Relaxed structures: Fm-3m Pt(100) on P63/mmc VP(10-10)

5 cells of Pt(100) on 2 of VP(10-10), with [031] along [0001]; the film is strained by +0.8% and −0.4% in the plane and −0.2% along its normal. The learned potential PET-MAD placed the film on the substrate, for up to three pairs of terminations. DFT then relaxed up to 6 Å on each side of the interface, with the rest of the substrate held and the rest of the film rigid, and the same atoms of each slab alone.

The interface (P20Pt30V20), relaxed in r2SCAN+rVV10:
70
Lattice="0 6.1953 0 -6.2745 0 0 0 0 38.4" pbc="T T F"
P -4.709 1.548 7.245
P -1.572 1.548 7.245
V -3.142 0.105 8.311
V -0.005 0.105 8.311
V -3.141 2.99 8.312
V -0.004 2.99 8.312
P -4.708 4.646 8.993
P -1.571 4.646 8.993
P -3.137 1.548 10.076
P 0 1.548 10.076
V -4.707 3.119 10.909
V -1.57 3.119 10.909
V -4.708 6.171 10.908
V -1.571 6.171 10.908
P -3.138 4.646 11.811
P -0.001 4.646 11.811
P -4.706 1.549 12.704
P -1.569 1.549 12.704
V -3.137 0 13.61
V 0 0 13.61
V -3.137 3.098 13.61
V 0 3.098 13.61
P -4.706 4.646 14.515
P -1.569 4.646 14.515
P -6.269 1.55 15.413
P -3.132 1.541 15.413
V -4.7 0.002 16.33
V -4.692 3.081 16.328
V -1.574 3.089 16.327
V -1.563 6.192 16.325
P -6.263 4.62 17.196
P -3.131 4.651 17.227
P -4.683 1.534 18.134
P -1.576 1.543 18.1
V -0.004 6.175 18.939
V -3.137 3.107 19.046
V -0.022 3.058 19.005
V -3.079 6.193 19.029
P -4.738 4.646 19.776
P -1.519 4.609 20.043
Pt -4.692 1.477 20.681
Pt -2.175 2.518 21.341
Pt -0.827 0.249 21.382
Pt -6.02 3.835 21.539
Pt -3.333 5.126 21.503
Pt -2.794 0.796 23.389
Pt -0.267 1.946 23.414
Pt -4.074 3.181 23.375
Pt -5.253 5.745 23.408
Pt -1.543 4.465 23.498
Pt -0.892 0.127 25.382
Pt -4.662 1.367 25.384
Pt -2.168 2.598 25.38
Pt -5.91 3.834 25.373
Pt -3.421 5.09 25.369
Pt -2.782 0.745 27.318
Pt -0.272 1.984 27.318
Pt -4.037 3.223 27.318
Pt -1.527 4.462 27.318
Pt -5.292 5.701 27.318
Pt -0.899 0.125 29.273
Pt -4.664 1.364 29.273
Pt -2.154 2.603 29.273
Pt -5.918 3.842 29.273
Pt -3.409 5.081 29.273
Pt -2.783 0.746 31.179
Pt -0.273 1.985 31.179
Pt -4.038 3.224 31.179
Pt -1.528 4.463 31.179
Pt -5.293 5.702 31.179

The strained slab of Fm-3m Pt(100) alone (Pt30), relaxed in r2SCAN+rVV10:
30
Lattice="0 6.1953 0 -6.2745 0 0 0 0 23.04" pbc="T T F"
Pt -0.861 0.048 6.685
Pt -4.625 1.288 6.685
Pt -2.114 2.527 6.684
Pt -5.88 3.766 6.685
Pt -3.37 5.005 6.684
Pt -2.741 0.665 8.588
Pt -0.231 1.904 8.587
Pt -3.996 3.143 8.587
Pt -1.487 4.382 8.588
Pt -5.251 5.622 8.588
Pt -0.86 0.044 10.542
Pt -4.624 1.283 10.542
Pt -2.114 2.523 10.542
Pt -5.879 3.762 10.542
Pt -3.37 5.001 10.542
Pt -2.739 0.664 12.495
Pt -0.229 1.903 12.495
Pt -3.994 3.142 12.495
Pt -1.484 4.381 12.495
Pt -5.249 5.62 12.495
Pt -0.856 0.044 14.45
Pt -4.621 1.283 14.45
Pt -2.111 2.522 14.45
Pt -5.876 3.762 14.45
Pt -3.366 5.001 14.45
Pt -2.74 0.665 16.356
Pt -0.23 1.904 16.356
Pt -3.995 3.143 16.356
Pt -1.485 4.383 16.356
Pt -5.25 5.622 16.356
